Relaxed point defects in Cu2MoO4 (Fddd)

Each is one defect in a periodic cell, named by the atoms that it adds and removes. Nearby atoms may have rearranged, and its site needn't be the most stable one. Unless it was free, the lattice is the bulk crystal's, which may come from another functional.

One interstitial Ni atom (Cu20Mo10NiO40, charge -2), loosely relaxed in r2SCAN:
71
Lattice="0 0 9.9495 -8.9169 -4.63 4.9747 4.4584 -9.26 4.9747" pbc="T T T"
O -2.218 -2.417 2.188
Cu -0.943 -1.141 2.392
Cu 0.914 -3.612 2.54
Mo -1.007 -5.772 4.057
Cu 1.441 -7.818 4.911
Cu -3.321 -3.396 4.906
O -2.025 -4.662 5.015
O 0.297 -6.393 5.124
Cu -5.363 -5.541 5.062
O -6.659 -4.252 5.062
Cu -1.081 -1.289 5.06
O 0.148 -2.609 5.213
Mo -3.401 -8.162 6.242
Mo 1.17 -3.494 6.374
O -2.234 -7.219 7.191
O -4.489 -9.057 7.316
Cu -0.97 -5.934 7.447
O -4.88 -4.677 7.403
O -0.012 -9.434 7.451
Cu 1.193 -8.066 7.484
O 0.212 -4.533 7.467
Cu -3.519 -3.451 7.489
O -6.823 -6.855 7.565
O 2.463 -6.756 7.593
O -2.191 -2.202 7.635
O -0.089 -0.249 7.616
Mo -1.06 -10.436 8.486
Mo -5.703 -5.84 8.513
Mo -1.145 -1.208 8.673
O -4.494 -6.844 9.236
O -2.193 -9.431 9.374
O -0.081 -11.332 9.662
O -6.567 -4.98 9.833
O -0.182 -2.231 9.759
O -4.479 -11.896 9.918
Cu 0.942 -3.667 9.906
Cu -5.605 -10.479 10.046
O 0.3 -7.125 9.96
O 2.241 -4.955 9.975
O -2.294 -4.503 10.006
O -4.415 -2.593 9.976
Cu -1.138 -5.985 10.077
O 2.167 -9.219 10.182
Cu -2.902 -7.871 10.21
O -6.566 -8.982 10.355
Mo -3.336 -12.616 11.079
Mo -3.292 -3.414 11.107
Mo 1.142 -8.134 11.16
Ni -3.282 -5.766 11.23
Cu -1.888 -9.551 11.908
O -2.575 -11.318 11.992
O -0.083 -9.016 12.058
O -4.163 -13.691 12.248
O -4.25 -4.452 12.309
O 2.051 -7.167 12.37
O -6.891 -7.026 12.441
Cu -5.418 -5.932 12.406
Cu -3.586 -7.76 12.486
O -0.279 -5.004 12.544
O -4.587 -9.295 13.036
O -1.98 -7.132 13.559
Mo -5.588 -10.474 13.844
O 2.333 -9.405 14.67
O -4.606 -11.589 14.83
Cu -3.337 -12.892 14.854
Cu -1.374 -10.715 14.982
O -2.556 -9.359 15.201
O -4.373 -7.066 15.183
Cu -3.219 -12.899 17.433
O -1.976 -11.562 17.388
Cu -5.755 -10.352 17.395

One interstitial Ni atom (Cu20Mo10NiO40, charge -1, atomic moments summing to 1 μB), loosely relaxed in r2SCAN:
71
Lattice="0 0 9.9495 -8.9169 -4.63 4.9747 4.4584 -9.26 4.9747" pbc="T T T"
O -2.411 -2.532 2.267
Cu -1.227 -1.155 2.426
Cu 1.319 -3.613 2.593
Mo -1.082 -5.581 3.897
O -0.143 -6.706 4.906
Cu -3.154 -3.154 4.943
O -1.867 -4.432 5.008
Cu -5.528 -5.712 5.097
Cu -1.092 -1.176 5.081
O -6.768 -4.393 5.168
O 0.25 -2.384 5.209
O 2.142 -4.447 5.274
Mo -3.358 -8.122 6.198
Mo 1.104 -3.464 6.325
O -4.431 -9.182 7.109
O -2.44 -7.106 7.331
O 0.044 -4.475 7.319
O 0.081 -9.48 7.407
Cu 1.296 -8.137 7.411
Cu -1.249 -5.743 7.416
O -4.577 -4.694 7.443
O 2.441 -6.73 7.537
Cu -3.202 -3.505 7.493
O -6.37 -6.912 7.627
O -1.96 -2.179 7.612
O -0.022 -0.138 7.645
Mo -0.973 -10.528 8.391
Mo -5.525 -5.68 8.592
Mo -1.058 -1.112 8.703
O -2.279 -9.598 9.08
O -6.664 -4.679 9.502
O -0.103 -11.288 9.751
O -4.457 -6.415 9.777
O 1.979 -4.98 9.917
O -2.118 -4.298 9.92
O -4.301 -2.536 9.923
O -0.094 -2.011 9.894
O -4.509 -11.888 9.994
Cu -1.253 -5.929 10.032
Cu 0.969 -3.479 9.977
Cu -5.728 -10.547 10.063
O 0.045 -7.225 10.13
O 2.068 -9.194 10.208
Cu -2.591 -8.29 10.369
Mo -3.299 -3.509 11.021
Mo -3.456 -12.733 11.148
Mo 1.069 -8.155 11.25
Ni -3.357 -6.288 11.332
O -4.319 -4.621 12.033
Cu -1.579 -10.04 12.127
O -2.609 -11.563 12.163
O -4.398 -13.769 12.252
O 0.002 -9.117 12.285
O 1.975 -7.129 12.395
Cu -5.674 -5.791 12.443
O -6.88 -7.148 12.483
Cu -3.248 -8.28 12.607
O -0.082 -4.765 12.618
O -2.349 -6.47 12.977
O -4.607 -9.359 13.265
Mo -5.744 -10.5 13.918
O 2.282 -9.392 14.637
Cu -3.581 -12.832 14.831
Cu 1.138 -7.989 14.779
Cu -1.064 -10.433 14.864
O -4.89 -11.604 15.03
O -2.261 -9.076 15.118
O -4.304 -7.048 15.1
O -1.705 -11.734 17.246
Cu -3.03 -12.966 17.375
Cu -5.742 -10.391 17.38

One interstitial Ni atom (Cu20Mo10NiO40, charge +1, atomic moments summing to 1 μB), loosely relaxed in r2SCAN:
71
Lattice="0 0 9.9495 -8.9169 -4.63 4.9747 4.4584 -9.26 4.9747" pbc="T T T"
O -2.401 -2.483 2.259
Cu -1.273 -1.066 2.42
Cu 1.348 -3.632 2.513
O -0.029 -6.774 4.854
O -1.919 -4.686 4.883
Cu -3.082 -3.298 4.954
Cu -5.785 -5.848 5.101
O -6.983 -4.482 5.104
Cu -1.268 -1.099 5.072
O 0.03 -2.364 5.207
Mo -3.39 -8.118 6.18
Mo 1.047 -3.384 6.235
O -2.322 -7.181 7.235
O 0.102 -4.506 7.22
O -4.297 -9.174 7.278
Cu -1.085 -5.865 7.33
Cu 1.084 -8.089 7.55
O -0.15 -9.409 7.597
O -6.367 -6.902 7.591
O -4.523 -4.781 7.637
Cu -3.251 -3.49 7.557
O -2.079 -2.102 7.583
O -0.13 -0.108 7.631
O 2.284 -6.746 7.675
Mo -1.053 -10.488 8.671
Mo -5.489 -5.823 8.677
Mo -1.077 -1.151 8.701
O -2.154 -9.598 9.745
O -6.581 -4.878 9.685
O -0.045 -2.151 9.73
O 0.009 -11.389 9.761
Cu -3.362 -8.253 9.831
O -2.298 -4.15 9.793
Cu 1.289 -3.372 9.828
O -4.404 -6.721 9.851
Cu -1.241 -5.64 9.95
Cu -5.578 -10.252 10.044
O 1.953 -9.023 10.096
O -6.767 -8.877 10.102
O -4.442 -11.66 10.168
O -0.049 -7.003 10.172
O -4.489 -2.465 10.183
Mo -3.349 -3.454 11.082
Mo -3.45 -12.707 11.194
Mo 0.982 -8.026 11.196
Ni -3.351 -6.315 11.396
O -4.243 -4.683 12.109
O -2.342 -11.793 12.231
O -4.444 -13.673 12.306
Cu -1.192 -10.398 12.315
O -0.005 -9.031 12.278
O 2.003 -7.048 12.263
O -6.971 -7.039 12.398
Cu -5.741 -5.7 12.436
O -4.457 -9.595 12.609
O -0.032 -4.8 12.622
Cu -3.047 -8.415 12.772
O -2.134 -6.763 12.756
Mo -5.539 -10.473 13.706
Mo -1.004 -5.744 13.755
Cu -3.403 -12.871 14.839
O -4.621 -11.531 14.795
O 2.377 -9.474 14.81
O -6.427 -9.364 14.779
Cu -1.256 -10.407 14.941
O -2.476 -9.04 14.871
Cu 1.197 -8.103 14.888
O -4.43 -7.043 15.198
Cu -5.672 -10.358 17.34
Cu -3.181 -12.875 17.471
O -1.926 -11.58 17.529

One interstitial Ni atom (Cu20Mo10NiO40, charge +3, atomic moments summing to 3.1 μB), loosely relaxed in r2SCAN:
71
Lattice="0 0 9.9495 -8.9169 -4.63 4.9747 4.4584 -9.26 4.9747" pbc="T T T"
O -2.469 -2.408 2.266
Cu -1.34 -0.971 2.367
Cu 1.272 -3.575 2.526
O -0.009 -6.791 4.835
Cu 1.251 -8.091 4.941
O -1.936 -4.76 4.903
O -7.031 -4.447 5.048
Cu -3.071 -3.345 4.992
Cu -5.819 -5.805 5.101
Cu -1.243 -1.034 5.092
O 0.012 -2.34 5.206
Mo -3.416 -8.073 6.197
Mo 1.035 -3.358 6.231
O -2.324 -7.133 7.215
O 0.091 -4.453 7.25
O -4.302 -9.111 7.348
Cu -1.134 -5.776 7.302
O -0.131 -9.442 7.608
Cu 1.164 -8.177 7.596
O -6.46 -6.829 7.576
Cu -3.257 -3.5 7.591
O -2.106 -2.095 7.634
O -0.124 -0.118 7.617
O 2.293 -6.769 7.708
O -4.536 -4.791 7.651
Mo -0.995 -10.544 8.695
Mo -5.511 -5.831 8.675
Mo -1.063 -1.151 8.714
Cu -3.438 -8.4 9.641
O -2.166 -9.685 9.714
O -6.544 -4.885 9.744
O -0.04 -2.179 9.72
O 0.075 -11.368 9.842
O -4.418 -6.838 9.767
Cu 1.296 -3.399 9.809
Cu -1.197 -5.579 9.931
O -2.35 -4.174 9.856
Cu -5.649 -10.267 10.061
O 1.979 -8.957 10.059
O -6.825 -8.88 10.078
O -4.483 -11.645 10.194
O -0.052 -6.972 10.16
O -4.517 -2.422 10.154
Mo -3.397 -3.394 11.085
Mo -3.462 -12.683 11.192
Mo 0.988 -7.991 11.182
Ni -3.266 -6.491 11.263
O -4.142 -4.783 12.008
O -2.325 -11.78 12.205
O -4.432 -13.656 12.327
Cu -1.159 -10.396 12.265
O 0.024 -9.024 12.254
O 1.999 -7.011 12.255
O -6.929 -7.035 12.371
Cu -5.695 -5.705 12.397
O -4.483 -9.58 12.611
O -0.08 -4.776 12.639
O -2.104 -6.83 12.723
Cu -3.091 -8.417 12.866
Mo -5.528 -10.488 13.729
Mo -1.006 -5.777 13.75
O -4.571 -11.515 14.812
O -6.416 -9.39 14.813
Cu -3.364 -12.863 14.871
Cu -1.281 -10.359 14.926
O 2.428 -9.473 14.868
O -2.52 -9.012 14.877
O -4.472 -7.009 15.228
Cu -5.68 -10.309 17.333
Cu -3.111 -12.954 17.555
O -1.784 -11.718 17.567

One interstitial Co atom (CoCu20Mo10O40, charge +3, atomic moments summing to 2 μB), loosely relaxed in r2SCAN:
71
Lattice="0 0 9.9495 -8.9169 -4.63 4.9747 4.4584 -9.26 4.9747" pbc="T T T"
O -2.316 -2.5 2.289
Cu -1.086 -1.171 2.351
Cu 1.031 -3.319 2.507
O -0.075 -6.681 4.827
O -2.096 -4.738 4.839
Cu 1.276 -7.886 4.917
Cu -3.24 -3.334 4.976
O 0.304 -2.505 4.98
Cu -0.914 -1.155 5.034
O -6.778 -4.613 5.157
O 2.131 -4.62 5.319
Mo -3.354 -8.179 6.225
Mo 1.154 -3.469 6.228
O -2.387 -7.004 7.095
Cu -1.26 -5.6 7.277
O 0.006 -4.307 7.293
O -6.596 -6.661 7.4
O -4.3 -9.025 7.511
Cu 1.184 -8.183 7.516
O -0.069 -0.206 7.547
O -0.099 -9.46 7.595
O 2.391 -6.839 7.625
Cu -3.376 -3.401 7.639
O -2.237 -1.993 7.643
O -4.476 -4.833 7.734
Mo -5.649 -5.779 8.65
Mo -1.087 -10.399 8.708
Mo -1.114 -1.092 8.682
Cu -3.683 -8.324 9.569
O -4.847 -6.926 9.737
O -6.628 -4.765 9.722
O -0.069 -11.319 9.814
O -2.102 -9.292 9.78
O 2.232 -4.826 9.766
Cu 1.079 -3.431 9.8
O -0.19 -2.141 9.779
O 0.254 -7.189 9.913
Cu -0.999 -5.86 9.915
O -4.238 -2.587 10.019
O -4.163 -11.74 10.094
Cu -5.518 -10.531 10.141
O 2.246 -9.167 10.228
O -2.281 -4.617 10.195
Mo 1.202 -8.093 11.137
Mo -3.26 -12.807 11.19
Mo -3.286 -3.544 11.183
Co -1.81 -8.103 11.279
O -0.083 -8.934 12.13
O 2.115 -7.038 12.208
O -4.344 -13.706 12.27
O -2.203 -11.875 12.278
O -6.8 -7.097 12.312
O -4.331 -4.463 12.282
Cu -0.998 -10.519 12.388
Cu -5.597 -5.75 12.36
O -4.648 -9.388 12.635
O -0.111 -4.73 12.637
O -2.14 -6.806 12.664
Cu -3.672 -7.857 12.911
Mo -5.618 -10.421 13.702
Mo -1.089 -5.713 13.718
O 2.454 -9.253 14.722
Cu -3.36 -12.671 14.828
O -4.598 -11.346 14.829
O -4.378 -7.377 14.909
Cu -1.094 -10.595 15.049
Cu -5.705 -6.093 15.035
O -2.316 -9.279 15.285
Cu -5.555 -10.363 17.432
Cu -3.254 -12.809 17.491
O -2.083 -11.435 17.646

One interstitial Co atom (CoCu20Mo10O40, charge +1, atomic moments summing to 2 μB), loosely relaxed in r2SCAN:
71
Lattice="0 0 9.9495 -8.9169 -4.63 4.9747 4.4584 -9.26 4.9747" pbc="T T T"
O -2.309 -2.475 2.317
Cu -1.119 -1.115 2.401
Cu 1.039 -3.412 2.542
O -2.172 -4.854 4.821
Cu 1.207 -7.998 4.917
O -0.061 -6.704 4.88
Cu -3.394 -3.522 4.933
Cu -5.583 -5.837 5.03
Cu -1.074 -1.179 5.027
O -6.804 -4.503 5.127
O 0.159 -2.504 5.074
O 2.125 -4.501 5.183
Mo -3.344 -8.1 6.226
Mo 1.136 -3.456 6.215
O -2.326 -7.065 7.233
O 0.109 -4.401 7.314
O -4.323 -9.03 7.392
Cu -1.142 -5.705 7.354
O -0.06 -9.551 7.539
Cu 1.193 -8.245 7.496
O -6.634 -6.725 7.573
O -4.544 -4.84 7.631
Cu -3.343 -3.491 7.552
O -2.163 -2.123 7.631
O -0.108 -0.209 7.567
O 2.326 -6.847 7.671
Mo -1.096 -10.445 8.664
Mo -5.618 -5.781 8.68
Mo -1.117 -1.152 8.682
O -2.044 -9.309 9.722
Cu -3.504 -8.191 9.738
O -0.14 -11.434 9.77
O -4.703 -6.838 9.774
O -6.581 -4.751 9.75
O 2.258 -4.85 9.817
O -0.149 -2.157 9.774
Cu -1.013 -5.703 9.945
Cu 1.025 -3.528 9.875
O 0.101 -7.156 10.032
O -4.234 -11.676 10.105
Cu -5.528 -10.416 10.061
O -2.299 -4.439 10.092
O -4.311 -2.48 10.118
O 2.112 -9.164 10.168
Mo -3.301 -12.735 11.183
Co -1.366 -8.116 11.19
Mo 1.155 -8.1 11.201
Mo -3.3 -3.469 11.187
O -4.36 -13.675 12.247
O -6.804 -7.06 12.249
O 2.101 -7.019 12.228
O -2.265 -11.802 12.281
O -4.282 -4.478 12.271
Cu -1.014 -10.505 12.444
O 0.112 -9.059 12.366
Cu -5.571 -5.744 12.357
O -4.687 -9.403 12.613
Cu -3.488 -8.052 12.644
O -2.05 -6.909 12.648
O -0.153 -4.772 12.643
Mo -5.633 -10.436 13.707
Mo -1.101 -5.792 13.727
O 2.401 -9.35 14.722
Cu -3.35 -12.69 14.838
O -4.605 -11.388 14.793
Cu -1.126 -10.458 15.036
O -4.355 -7.172 15.042
O -2.361 -9.141 15.132
Cu -5.589 -10.331 17.388
Cu -3.314 -12.796 17.454
O -2.15 -11.419 17.592

One interstitial Co atom (CoCu20Mo10O40, charge -1), loosely relaxed in r2SCAN:
71
Lattice="0 0 9.9495 -8.9169 -4.63 4.9747 4.4584 -9.26 4.9747" pbc="T T T"
O -2.342 -2.538 2.33
Cu -1.257 -1.079 2.486
Cu 1.685 -3.626 2.683
O 0.277 -4.697 2.983
Mo -0.976 -5.56 3.88
O -0.278 -6.849 4.901
Cu -3.176 -3.285 4.875
O -1.846 -4.501 5.02
Cu -5.61 -5.859 5.201
O 0.312 -2.39 5.224
Cu -1.147 -1.315 5.191
O -6.803 -4.496 5.433
Mo -3.314 -8.206 6.067
Mo 1.163 -3.469 6.346
O -2.396 -7.233 7.238
O 0.098 -4.589 7.199
Cu -1.123 -5.935 7.311
Cu 1.039 -8.004 7.431
O -4.508 -4.556 7.426
O 0.003 -9.482 7.481
O 2.179 -6.597 7.517
Cu -3.063 -3.482 7.469
O -6.024 -6.916 7.558
O -1.725 -2.289 7.671
O -0.046 -0.063 7.72
Mo -1.074 -10.557 8.394
Mo -5.456 -5.547 8.559
Mo -1.011 -1.101 8.776
O -2.245 -9.631 9.308
O -6.808 -4.654 9.267
O -0.182 -11.539 9.56
O -4.43 -11.854 9.947
O 0.343 -7.174 9.941
O -4.443 -6.124 9.872
Cu -1.117 -6.03 9.942
O 2.033 -4.822 9.948
Cu -5.497 -10.384 10.03
O -4.264 -2.633 9.965
O -2.064 -4.44 10.087
Cu 1.133 -3.258 10.077
O -0.045 -1.878 10.056
O -6.572 -8.954 10.304
Cu -2.617 -8.13 10.301
O 1.913 -9.475 10.473
Mo -3.251 -3.544 11.117
Mo -3.482 -12.666 11.219
Mo 1.047 -8.154 11.269
Co -3.284 -6.148 11.274
O -2.64 -11.445 12.167
Cu -1.851 -9.772 12.233
O -0.272 -8.812 12.245
O -4.304 -4.616 12.165
O -4.569 -13.55 12.344
Cu -3.935 -8.157 12.265
O 2.006 -7.197 12.427
O -6.934 -7.156 12.599
O -2.093 -6.177 12.631
Cu -5.475 -6.033 12.55
O -4.625 -9.56 13.23
Mo -5.905 -10.536 13.911
O 2.183 -9.482 14.619
Cu -3.863 -13.008 14.685
Cu 0.879 -8.243 14.783
Cu -0.979 -10.481 14.885
O -5.218 -11.803 14.986
O -2.213 -9.133 14.97
O -4.286 -7.117 14.992
O -4.321 -9.336 16.928
O -1.906 -11.544 17.098
Cu -3.251 -12.742 17.247
Cu -5.611 -10.544 17.329

One interstitial Co atom (CoCu20Mo10O40, charge -2, atomic moments summing to 1 μB), loosely relaxed in r2SCAN:
71
Lattice="0 0 9.9495 -8.9169 -4.63 4.9747 4.4584 -9.26 4.9747" pbc="T T T"
O -2.116 -2.455 2.095
Cu 0.756 -3.349 2.179
Cu -0.929 -1.09 2.539
Cu -3.634 -3.787 4.638
O -0.247 -6.895 5.016
O -2.279 -4.96 4.988
Cu -5.531 -5.628 5.13
O -6.905 -4.432 5.094
Cu -0.976 -0.861 5.241
O 0.119 -2.315 5.497
Mo -3.286 -8 6.279
Mo 1.269 -3.35 6.359
O -2.214 -7.025 7.296
Cu -3.719 -3.545 7.329
O -4.184 -9.039 7.416
O -4.875 -4.95 7.416
O 0.454 -4.544 7.409
O -0.242 -9.461 7.542
Cu 1.062 -8.175 7.546
Cu -0.832 -5.841 7.456
O -2.551 -2.17 7.477
O 2.365 -6.909 7.676
O -6.84 -6.875 7.896
Mo -1.211 -10.493 8.632
Mo -1.478 -1.237 8.55
Mo -5.668 -5.888 8.738
O -0.023 -2.29 9.022
O -0.163 -11.517 9.608
O -4.588 -6.942 9.655
O -2.082 -9.512 9.832
O -2.824 -4.744 9.78
Cu 0.905 -3.916 9.821
Cu -3.429 -8.302 9.86
O -6.474 -4.845 9.943
O 2.098 -8.908 10.046
Cu -5.477 -10.209 10.059
O -6.76 -8.922 10.125
Cu -1.074 -5.409 10.057
O -4.441 -2.396 10.13
O -4.379 -11.656 10.179
O 0.039 -6.929 10.192
Co -1.019 -2.683 10.55
Mo -3.3 -3.476 10.951
Mo -3.318 -12.643 11.203
Mo 1.118 -7.925 11.172
O -2.196 -11.654 12.152
O 2.114 -6.879 12.195
Cu -1.004 -10.31 12.347
O 0.186 -8.943 12.304
O -6.473 -7.042 12.275
O -4.22 -13.575 12.427
Cu -5.209 -5.733 12.444
O -3.976 -4.376 12.427
O -4.489 -9.547 12.459
O 3.939 -9.323 12.476
Cu -3.303 -8.16 12.466
O -2.081 -6.824 12.622
O -0.119 -4.776 13.041
Mo -5.463 -10.513 13.613
Mo -1.199 -5.869 13.858
O -6.373 -9.43 14.647
O -4.448 -11.454 14.726
O 2.276 -9.42 14.795
Cu -3.342 -12.874 14.919
Cu 0.933 -8.247 14.904
Cu -1.078 -10.228 14.971
O -2.397 -8.986 15.044
O -4.4 -7.043 15.251
Cu -5.471 -10.313 17.372
Cu -3.655 -12.712 17.486
O -2.317 -11.474 17.599

One interstitial Co atom (CoCu20Mo10O40, atomic moments summing to 1.1 μB), loosely relaxed in r2SCAN:
71
Lattice="0 0 9.9495 -8.9169 -4.63 4.9747 4.4584 -9.26 4.9747" pbc="T T T"
O -2.313 -2.5 2.275
Cu -1.167 -1.111 2.399
Cu 1.088 -3.427 2.564
O -2.259 -4.947 4.76
O -0.056 -6.7 4.932
Cu -3.486 -3.624 4.886
Cu -5.57 -5.772 5.041
Cu -1.078 -1.162 5.021
O -6.811 -4.463 5.139
O 0.146 -2.49 5.094
O 2.143 -4.45 5.216
Mo -3.369 -8.087 6.238
Mo 1.118 -3.435 6.241
O -2.34 -7.071 7.257
O 0.091 -4.401 7.32
O -4.355 -9.025 7.388
Cu -1.173 -5.694 7.359
O 0.036 -9.611 7.487
Cu 1.249 -8.263 7.49
Cu -3.263 -3.554 7.508
O -6.621 -6.712 7.589
O -4.515 -4.853 7.647
O -2.112 -2.159 7.592
O -0.107 -0.179 7.595
O 2.318 -6.81 7.655
Mo -1.045 -10.449 8.617
Mo -5.595 -5.785 8.699
Mo -1.121 -1.162 8.672
O -1.955 -9.238 9.61
O -0.154 -11.467 9.759
Cu -3.48 -8.204 9.796
O -4.695 -6.853 9.792
O -6.561 -4.748 9.764
O -0.159 -2.157 9.777
O 2.259 -4.831 9.883
Cu 1.036 -3.505 9.914
O 0.235 -7.044 9.977
Cu -1.058 -5.757 9.96
O -4.234 -11.633 10.125
Cu -5.49 -10.34 10.08
O 2.116 -9.143 10.113
O -2.365 -4.509 10.103
O -4.321 -2.468 10.077
Co -1.274 -8.156 11.081
Mo -3.33 -12.719 11.205
Mo 1.186 -8.06 11.175
Mo -3.339 -3.472 11.162
O -4.404 -13.677 12.239
O -2.316 -11.802 12.334
O 0.124 -9.083 12.277
O -6.852 -7.027 12.293
O 2.049 -7.001 12.319
O -4.362 -4.418 12.267
Cu -1.247 -10.328 12.431
Cu -5.664 -5.668 12.38
Cu -3.157 -8.426 12.529
O -1.895 -6.968 12.587
O -4.674 -9.411 12.749
O -0.133 -4.743 12.695
Mo -1.082 -5.829 13.718
Mo -5.662 -10.454 13.771
O 2.354 -9.391 14.7
O -4.636 -11.433 14.848
Cu 1.166 -8.035 14.842
Cu -3.359 -12.713 14.864
Cu -1.128 -10.426 15.01
O -2.381 -9.119 15.132
O -4.386 -7.134 15.1
Cu -5.65 -10.295 17.409
Cu -3.306 -12.771 17.468
O -2.151 -11.382 17.552

One interstitial Co atom (CoCu20Mo10O40, charge +2, atomic moments summing to 3 μB), loosely relaxed in r2SCAN:
71
Lattice="0 0 9.9495 -8.9169 -4.63 4.9747 4.4584 -9.26 4.9747" pbc="T T T"
O -2.315 -2.487 2.282
Cu -1.116 -1.133 2.392
Cu 1.081 -3.379 2.507
O -0.086 -6.716 4.824
Cu 1.29 -7.891 4.904
O -2.085 -4.744 4.85
Cu -3.227 -3.336 4.988
O 0.271 -2.498 5.023
Cu -0.962 -1.165 5.041
O -6.796 -4.599 5.165
O 2.102 -4.617 5.252
Mo -3.366 -8.157 6.217
Mo 1.154 -3.478 6.218
O -2.361 -7.018 7.097
Cu -1.253 -5.601 7.287
O 0.031 -4.326 7.307
O -4.33 -8.986 7.496
Cu 1.19 -8.198 7.486
O -6.59 -6.682 7.468
O -0.024 -0.249 7.541
O -0.086 -9.478 7.583
O 2.358 -6.82 7.608
Cu -3.324 -3.451 7.609
O -2.216 -2.02 7.643
O -4.458 -4.856 7.706
Mo -1.079 -10.406 8.7
Mo -5.623 -5.778 8.665
Mo -1.089 -1.11 8.673
Cu -3.661 -8.302 9.577
O -6.598 -4.738 9.71
O -0.059 -11.327 9.8
O -2.098 -9.293 9.767
O -4.811 -6.903 9.778
O 2.24 -4.836 9.784
Cu 1.072 -3.455 9.84
O -0.184 -2.155 9.782
O 0.225 -7.189 9.932
Cu -1.011 -5.847 9.912
O -4.169 -11.712 10.111
Cu -5.535 -10.521 10.119
O -4.273 -2.576 10.055
O -2.288 -4.594 10.171
O 2.219 -9.167 10.27
Mo -3.269 -12.789 11.199
Mo 1.185 -8.075 11.163
Mo -3.287 -3.533 11.185
Co -1.814 -8.101 11.266
O -0.098 -8.914 12.164
O 2.097 -7.006 12.22
O -4.357 -13.686 12.27
O -2.2 -11.86 12.281
O -6.761 -7.122 12.272
O -4.301 -4.475 12.293
Cu -1.017 -10.493 12.415
Cu -5.561 -5.772 12.357
O -4.641 -9.393 12.647
O -2.146 -6.799 12.649
O -0.1 -4.748 12.655
Cu -3.682 -7.845 12.882
Mo -5.631 -10.428 13.697
Mo -1.091 -5.727 13.724
O 2.479 -9.242 14.686
Cu -3.354 -12.669 14.833
O -4.63 -11.385 14.806
O -4.366 -7.33 14.906
Cu -1.158 -10.619 15.049
Cu -5.695 -6.051 14.988
O -2.362 -9.286 15.267
Cu -5.615 -10.292 17.436
Cu -3.21 -12.847 17.453
O -2.074 -11.448 17.645

One interstitial Co atom (CoCu20Mo10O40, charge -3), loosely relaxed in r2SCAN:
71
Lattice="0 0 9.9495 -8.9169 -4.63 4.9747 4.4584 -9.26 4.9747" pbc="T T T"
O -2.181 -2.786 2.355
Cu -1.153 -1.266 2.429
Cu 1.611 -3.501 2.734
O 0.303 -4.656 3.149
Mo -1.015 -5.58 3.883
O -0.375 -6.933 4.867
Cu -3.303 -3.396 4.866
O -1.981 -4.612 5.041
Cu -1.165 -1.341 5.148
Cu -5.346 -5.592 5.171
O 0.321 -2.39 5.15
O -6.696 -4.389 5.476
Mo 1.154 -3.45 6.321
O 0.129 -4.7 7.05
O -2.325 -7.409 7.106
Cu -1.037 -6.106 7.233
O 4.304 -8.984 7.298
O 0.232 -9.517 7.366
Cu 1.145 -7.938 7.366
O -4.428 -4.51 7.437
O -6.091 -6.806 7.537
O 2.271 -6.503 7.527
Cu -2.891 -3.54 7.488
O -1.504 -2.356 7.596
Mo -0.968 -10.494 8.27
Mo -5.468 -5.461 8.544
Mo -0.971 -1.094 8.734
O -2.038 -9.452 9.161
O -6.82 -4.57 9.289
O -0.193 -11.528 9.477
O -4.453 -6.092 9.824
O 0.257 -7.316 9.931
Cu -1.294 -6.204 9.879
O -1.873 -4.359 9.931
O 1.672 -4.941 10.039
O -4.196 -2.759 9.993
O -4.257 -11.579 10.127
O -0.078 -1.772 10.126
Cu 0.797 -3.368 10.187
Cu -4.863 -9.805 10.431
O -6.463 -8.823 10.358
Cu -2.801 -8.288 10.364
O 1.869 -9.586 10.593
Mo -3.142 -3.73 11.092
Mo -3.439 -12.639 11.298
Mo 0.99 -8.21 11.291
Co -3.347 -6.22 11.271
O -4.351 -4.593 12.204
Cu -2.032 -9.705 12.316
O -0.343 -8.845 12.272
Cu -4.12 -8.311 12.305
O -2.652 -11.494 12.4
O 1.903 -7.148 12.415
O -2.035 -6.161 12.526
Cu -5.508 -6.032 12.544
O -7.019 -7.111 12.618
O -4.747 -9.396 13.732
Mo -6.057 -10.525 14.079
O 2.096 -9.529 14.411
Cu -3.944 -13.016 14.677
Cu 0.714 -8.391 14.704
Cu -0.954 -10.624 14.898
O -2.191 -9.24 14.85
O -4.117 -6.952 14.947
O -5.389 -11.922 15.019
Mo -3.31 -8.262 15.858
O -4.43 -9.288 16.783
O -1.95 -11.379 16.981
Cu -3.25 -12.618 17.226
Cu -5.736 -10.47 17.229
O -4.449 -13.852 17.741
